Relaxed structures: Zr5Ga2C3

In Zr5Ga2C3, one Ga atom in 6 was replaced by Al, Zn or Ge. All runs used one cell of 30 atoms, in which the atoms and the lattice relaxed.

Zr5Ga2C3 (started in C2/m), relaxed in r2SCAN+D3(BJ)-ATM:
{"group": "R-3m", "cell": {"a": 3.331, "c": 50.28}, "sites": [["C", "3a", 0, 0, 0], ["C", "6c", 0, 0, 0.1386], ["Ga", "6c", 0, 0, 0.4032], ["Zr", "3b", 0, 0, 0.5], ["Zr", "6c", 0, 0, 0.2182], ["Zr", "6c", 0, 0, 0.3082]]}

Al substituting for Ga in Zr5Ga2C3 (C2/m), 1 in 6, relaxed in r2SCAN:
30
Lattice="5.0076 -2.8912 -0.0002 0 -5.7825 -0.0004 0 1.9262 -16.8917" pbc="T T T"
C 1.668 -4.82 -15.491
C 0 -1.93 -15.49
C 3.339 -1.929 -15.491
Zr 3.334 -5.782 -14.31
Zr 1.674 -2.89 -14.309
Zr 0 -0.007 -14.309
Al 0 -3.856 -11.987
Ga 3.343 -3.857 -11.988
Ga 1.665 -0.965 -11.988
Zr 3.333 -5.78 -9.691
Zr 1.675 -2.888 -9.691
Zr 0 -0.006 -9.69
C 1.668 -4.819 -8.424
C 0 -1.93 -8.424
C 3.34 -1.927 -8.423
Zr 0 -3.856 -7.161
Zr 3.338 -3.856 -7.16
Zr 1.669 -0.965 -7.16
Ga 3.337 -5.783 -4.897
Ga 1.671 -2.892 -4.897
Ga 0 0 -4.897
Zr 0 -3.854 -2.611
Zr 3.339 -3.854 -2.611
Zr 1.669 -0.963 -2.611
C 1.669 -4.818 -1.431
C 0 -1.927 -1.431
C 3.339 -1.927 -1.431
Zr 3.338 -5.782 -0.014
Zr 1.669 -2.891 -0.014
Zr 0 0 -0.014

Al substituting for Ga in Zr5Ga2C3 (C2/m), 1 in 6, relaxed in PBEsol (doubtful: it relaxed to a cell whose proportions differ from the given one's by over 8%):
30
Lattice="4.9613 -2.8643 -0.0001 0 -5.7286 -0.0003 0 1.9087 -16.8022" pbc="T T T"
C 1.653 -4.774 -15.415
C 0 -1.912 -15.414
C 3.309 -1.91 -15.415
Zr 3.302 -5.727 -14.241
Zr 1.659 -2.863 -14.241
Zr 0 -0.007 -14.24
Al 0 -3.817 -11.926
Ga 3.309 -3.821 -11.926
Ga 1.652 -0.957 -11.926
Zr 3.302 -5.725 -9.635
Zr 1.66 -2.861 -9.635
Zr 0 -0.007 -9.635
C 1.652 -4.773 -8.379
C 0 -1.911 -8.38
C 3.309 -1.909 -8.379
Zr 0 -3.819 -7.126
Zr 3.308 -3.82 -7.125
Zr 1.654 -0.956 -7.125
Ga 3.303 -5.731 -4.868
Ga 1.658 -2.867 -4.868
Ga 0 0.005 -4.868
Zr 0 -3.819 -2.591
Zr 3.308 -3.819 -2.591
Zr 1.653 -0.955 -2.59
C 1.654 -4.774 -1.417
C 0 -1.909 -1.416
C 3.308 -1.909 -1.417
Zr 3.307 -5.729 -0.015
Zr 1.654 -2.864 -0.014
Zr 0 0 -0.014

Al substituting for Ga in Zr5Ga2C3 (C2/m), 1 in 6, relaxed in r2SCAN+D3(BJ)-ATM:
30
Lattice="4.9943 -2.8836 -0.0002 0 -5.7671 -0.0004 0 1.9212 -16.8357" pbc="T T T"
C 1.664 -4.807 -15.438
C 0 -1.925 -15.438
C 3.33 -1.923 -15.438
Zr 3.325 -5.766 -14.256
Zr 1.669 -2.883 -14.256
Zr 0 -0.007 -14.256
Al 0 -3.843 -11.947
Ga 3.329 -3.847 -11.947
Ga 1.666 -0.963 -11.947
Zr 3.324 -5.764 -9.663
Zr 1.67 -2.88 -9.662
Zr 0 -0.007 -9.662
C 1.663 -4.806 -8.396
C 0 -1.924 -8.396
C 3.331 -1.922 -8.396
Zr 0 -3.846 -7.134
Zr 3.33 -3.846 -7.133
Zr 1.665 -0.962 -7.133
Ga 3.332 -5.769 -4.882
Ga 1.663 -2.885 -4.881
Ga 0 0.003 -4.882
Zr 0 -3.844 -2.608
Zr 3.33 -3.844 -2.608
Zr 1.665 -0.961 -2.608
C 1.665 -4.806 -1.428
C 0 -1.922 -1.428
C 3.33 -1.922 -1.428
Zr 3.329 -5.767 -0.014
Zr 1.665 -2.884 -0.014
Zr 0 0 -0.014

Al substituting for Ga in Zr5Ga2C3 (C2/m), 1 in 6, relaxed in HSE06:
30
Lattice="4.9846 -2.8776 -0.0005 0 -5.7552 -0.0009 0 1.9157 -16.9239" pbc="T T T"
C 1.661 -4.799 -15.527
C 0 -1.922 -15.527
C 3.324 -1.921 -15.527
Zr 3.32 -5.757 -14.357
Zr 1.665 -2.879 -14.356
Zr 0 -0.007 -14.356
Al 0 -3.84 -12.015
Ga 3.324 -3.838 -12.016
Ga 1.661 -0.96 -12.015
Zr 3.319 -5.754 -9.701
Zr 1.666 -2.876 -9.7
Zr 0 -0.005 -9.7
C 1.661 -4.797 -8.444
C 0 -1.921 -8.444
C 3.324 -1.919 -8.444
Zr 0 -3.839 -7.191
Zr 3.323 -3.839 -7.191
Zr 1.662 -0.961 -7.191
Ga 3.323 -5.757 -4.903
Ga 1.662 -2.879 -4.903
Ga 0 0 -4.902
Zr 0 -3.836 -2.592
Zr 3.323 -3.836 -2.592
Zr 1.661 -0.958 -2.591
C 1.661 -4.796 -1.423
C 0 -1.918 -1.423
C 3.323 -1.918 -1.423
Zr 3.323 -5.755 -0.012
Zr 1.662 -2.878 -0.012
Zr 0 0 -0.012

Zn substituting for Ga in Zr5Ga2C3 (C2/m), 1 in 6, relaxed in r2SCAN:
30
Lattice="5.0065 -2.8891 0.0002 0 -5.7781 0.0003 0 1.927 -16.8704" pbc="T T T"
C 1.66 -4.824 -15.465
C 0 -1.903 -15.465
C 3.346 -1.935 -15.466
Zr 3.34 -5.777 -14.304
Zr 1.666 -2.888 -14.305
Zr 0 0.006 -14.243
Ga 3.096 -3.984 -11.973
Zn 0 -3.62 -11.971
Ga 1.91 -1.095 -11.974
Zr 3.341 -5.777 -9.661
Zr 1.666 -2.888 -9.661
Zr 0 0.005 -9.725
C 1.662 -4.822 -8.418
C 0 -1.908 -8.417
C 3.345 -1.933 -8.418
Zr 3.34 -3.849 -7.151
Zr 1.666 -0.96 -7.151
Zr 0 -3.853 -7.15
Ga 3.342 -5.777 -4.891
Ga 1.665 -2.888 -4.891
Ga 0 0.002 -4.893
Zr 0 -3.85 -2.61
Zr 3.338 -3.852 -2.611
Zr 1.669 -0.963 -2.611
C 1.668 -4.815 -1.429
C 0 -1.923 -1.427
C 3.339 -1.926 -1.43
Zr 3.341 -5.775 -0.011
Zr 1.666 -2.886 -0.011
Zr 0 -0.002 -0.014

Zn substituting for Ga in Zr5Ga2C3 (C2/m), 1 in 6, relaxed in PBEsol (doubtful: it relaxed to a cell whose proportions differ from the given one's by over 8%):
30
Lattice="4.9605 -2.8628 0.0003 0 -5.7255 0.0007 0 1.9105 -16.7589" pbc="T T T"
C 1.647 -4.777 -15.363
C 0 -1.887 -15.364
C 3.314 -1.915 -15.363
Zr 3.307 -5.722 -14.209
Zr 1.653 -2.859 -14.209
Zr 0 0.004 -14.151
Ga 3.108 -3.926 -11.897
Zn 0 -3.609 -11.895
Ga 1.852 -1.063 -11.897
Zr 0 0 -9.661
Zr 3.307 -5.724 -9.602
Zr 1.653 -2.861 -9.602
C 1.648 -4.777 -8.368
C 0 -1.893 -8.366
C 3.313 -1.915 -8.368
Zr 0 -3.818 -7.11
Zr 3.309 -3.814 -7.108
Zr 1.651 -0.952 -7.109
Ga 3.309 -5.725 -4.857
Ga 1.651 -2.862 -4.857
Ga 0 0.002 -4.859
Zr 0 -3.816 -2.586
Zr 3.307 -3.817 -2.586
Zr 1.653 -0.955 -2.586
C 1.652 -4.771 -1.411
C 0 -1.906 -1.409
C 3.308 -1.908 -1.412
Zr 3.31 -5.724 -0.008
Zr 1.651 -2.861 -0.008
Zr 0 -0.001 -0.01

Zn substituting for Ga in Zr5Ga2C3 (C2/m), 1 in 6, relaxed in r2SCAN+D3(BJ)-ATM:
30
Lattice="4.9931 -2.8818 0.0002 0 -5.7635 0.0003 0 1.9222 -16.81" pbc="T T T"
C 1.655 -4.812 -15.408
C 0 -1.898 -15.407
C 3.338 -1.93 -15.408
Zr 3.331 -5.762 -14.248
Zr 1.662 -2.881 -14.248
Zr 0 0.006 -14.182
Ga 3.094 -3.977 -11.93
Zn 0 -3.606 -11.927
Ga 1.899 -1.096 -11.93
Zr 0 0.005 -9.698
Zr 3.331 -5.763 -9.63
Zr 1.662 -2.881 -9.63
C 1.657 -4.809 -8.388
C 0 -1.903 -8.387
C 3.336 -1.928 -8.389
Zr 0 -3.843 -7.12
Zr 3.332 -3.839 -7.121
Zr 1.661 -0.957 -7.121
Ga 3.328 -5.76 -4.874
Ga 1.665 -2.878 -4.874
Ga 0 -0.002 -4.876
Zr 0 -3.841 -2.608
Zr 3.329 -3.842 -2.607
Zr 1.664 -0.961 -2.608
C 1.663 -4.802 -1.426
C 0 -1.919 -1.423
C 3.33 -1.921 -1.426
Zr 3.332 -5.761 -0.01
Zr 1.661 -2.879 -0.01
Zr 0 -0.002 -0.014

Zn substituting for Ga in Zr5Ga2C3 (C2/m), 1 in 6, relaxed in HSE06:
30
Lattice="4.985 -2.8761 0.0002 0 -5.7521 0.0004 0 1.9184 -16.9272" pbc="T T T"
C 1.656 -4.8 -15.528
C 0 -1.899 -15.528
C 3.329 -1.924 -15.529
Zr 3.326 -5.751 -14.373
Zr 1.659 -2.875 -14.374
Zr 0 0.006 -14.328
Ga 3.133 -3.939 -12.018
Zn 0 -3.655 -12.016
Ga 1.852 -1.063 -12.018
Zr 3.326 -5.751 -9.683
Zr 1.659 -2.875 -9.683
Zr 0 0.004 -9.73
C 1.657 -4.798 -8.445
C 0 -1.902 -8.444
C 3.328 -1.922 -8.445
Zr 0 -3.835 -7.187
Zr 3.325 -3.831 -7.188
Zr 1.66 -0.955 -7.188
Ga 3.327 -5.751 -4.902
Ga 1.658 -2.875 -4.902
Ga 0 0.001 -4.904
Zr 0 -3.833 -2.595
Zr 3.323 -3.835 -2.595
Zr 1.662 -0.959 -2.595
C 1.661 -4.793 -1.424
C 0 -1.915 -1.422
C 3.324 -1.917 -1.424
Zr 3.326 -5.75 -0.012
Zr 1.659 -2.874 -0.012
Zr 0 -0.001 -0.015

Ge substituting for Ga in Zr5Ga2C3 (C2/m), 1 in 6, relaxed in r2SCAN:
30
Lattice="5.0137 -2.8945 -0.0006 0 -5.7889 -0.0012 0 1.926 -16.7115" pbc="T T T"
Zr 0 -3.863 -16.7
Zr 3.342 -3.863 -16.702
Zr 1.671 -0.968 -16.701
C 1.669 -4.827 -15.29
C 0 -1.936 -15.289
C 3.344 -1.932 -15.289
Zr 3.345 -5.795 -14.104
Zr 1.669 -2.901 -14.104
Zr 0 -0.002 -14.103
Ge 0 -3.865 -11.865
Ga 3.342 -3.861 -11.862
Ga 1.671 -0.966 -11.861
Zr 3.345 -5.791 -9.638
Zr 1.668 -2.897 -9.638
Zr 0 0.002 -9.637
C 1.671 -4.825 -8.373
C 0 -1.932 -8.372
C 3.343 -1.931 -8.372
Zr 0 -3.862 -7.107
Zr 3.342 -3.862 -7.104
Zr 1.671 -0.968 -7.104
Ga 3.344 -5.789 -4.858
Ga 1.67 -2.895 -4.857
Ga 0 0 -4.858
Zr 0 -3.858 -2.586
Zr 3.343 -3.858 -2.588
Zr 1.671 -0.963 -2.587
C 1.672 -4.824 -1.405
C 0 -1.93 -1.405
C 3.342 -1.929 -1.405

Ge substituting for Ga in Zr5Ga2C3 (C2/m), 1 in 6, relaxed in PBEsol (doubtful: it relaxed to a cell whose proportions differ from the given one's by over 8%):
30
Lattice="4.9641 -2.8664 -0.0005 0 -5.7329 -0.001 0 1.9082 -16.6342" pbc="T T T"
Zr 0 -3.825 -16.623
Zr 3.309 -3.825 -16.623
Zr 1.655 -0.958 -16.623
C 1.652 -4.78 -15.226
C 0 -1.916 -15.225
C 3.312 -1.913 -15.225
Zr 3.312 -5.739 -14.047
Zr 1.652 -2.872 -14.047
Zr 0 0 -14.044
Ge 0 -3.815 -11.813
Ga 3.304 -3.829 -11.809
Ga 1.66 -0.963 -11.808
Zr 3.313 -5.735 -9.59
Zr 1.652 -2.869 -9.589
Zr 0 0.003 -9.591
C 1.654 -4.779 -8.333
C 0 -1.912 -8.333
C 3.31 -1.912 -8.333
Zr 0 -3.824 -7.079
Zr 3.31 -3.824 -7.077
Zr 1.654 -0.957 -7.076
Ga 3.309 -5.735 -4.833
Ga 1.655 -2.869 -4.832
Ga 0 0.005 -4.832
Zr 0 -3.821 -2.565
Zr 3.31 -3.821 -2.566
Zr 1.654 -0.954 -2.566
C 1.655 -4.777 -1.391
C 0 -1.911 -1.39
C 3.309 -1.911 -1.391

Ge substituting for Ga in Zr5Ga2C3 (C2/m), 1 in 6, relaxed in r2SCAN+D3(BJ)-ATM:
30
Lattice="5.0004 -2.8868 -0.0006 0 -5.7737 -0.0012 0 1.9211 -16.6573" pbc="T T T"
Zr 0 -3.853 -16.646
Zr 3.334 -3.853 -16.648
Zr 1.667 -0.966 -16.647
C 1.665 -4.814 -15.239
C 0 -1.931 -15.238
C 3.336 -1.927 -15.238
Zr 3.336 -5.78 -14.054
Zr 1.664 -2.893 -14.053
Zr 0 -0.002 -14.053
Ge 0 -3.853 -11.825
Ga 3.335 -3.852 -11.822
Ga 1.665 -0.965 -11.822
Zr 3.336 -5.776 -9.61
Zr 1.664 -2.889 -9.61
Zr 0 0.002 -9.609
C 1.666 -4.813 -8.345
C 0 -1.927 -8.345
C 3.334 -1.926 -8.345
Zr 0 -3.852 -7.08
Zr 3.334 -3.852 -7.077
Zr 1.667 -0.965 -7.076
Ga 3.337 -5.775 -4.843
Ga 1.664 -2.888 -4.842
Ga 0 0.002 -4.842
Zr 0 -3.848 -2.583
Zr 3.334 -3.848 -2.585
Zr 1.667 -0.961 -2.585
C 1.668 -4.811 -1.402
C 0 -1.925 -1.402
C 3.333 -1.924 -1.402

Ge substituting for Ga in Zr5Ga2C3 (C2/m), 1 in 6, relaxed in HSE06:
30
Lattice="4.9883 -2.8802 -0.0006 0 -5.7603 -0.0013 0 1.9164 -16.7485" pbc="T T T"
Zr 0 -3.844 -16.735
Zr 3.325 -3.844 -16.736
Zr 1.663 -0.964 -16.735
C 1.661 -4.803 -15.331
C 0 -1.927 -15.33
C 3.327 -1.923 -15.33
Zr 3.328 -5.767 -14.155
Zr 1.66 -2.887 -14.154
Zr 0 -0.002 -14.154
Ge 0 -3.849 -11.896
Ga 3.323 -3.841 -11.893
Ga 1.665 -0.961 -11.892
Zr 3.329 -5.763 -9.65
Zr 1.659 -2.883 -9.65
Zr 0 0.002 -9.649
C 1.662 -4.801 -8.394
C 0 -1.923 -8.393
C 3.326 -1.921 -8.393
Zr 0 -3.843 -7.139
Zr 3.325 -3.843 -7.136
Zr 1.663 -0.963 -7.136
Ga 3.327 -5.76 -4.866
Ga 1.661 -2.88 -4.865
Ga 0 0 -4.865
Zr 0 -3.839 -2.568
Zr 3.326 -3.839 -2.569
Zr 1.663 -0.959 -2.569
C 1.663 -4.8 -1.398
C 0 -1.921 -1.398
C 3.325 -1.92 -1.398
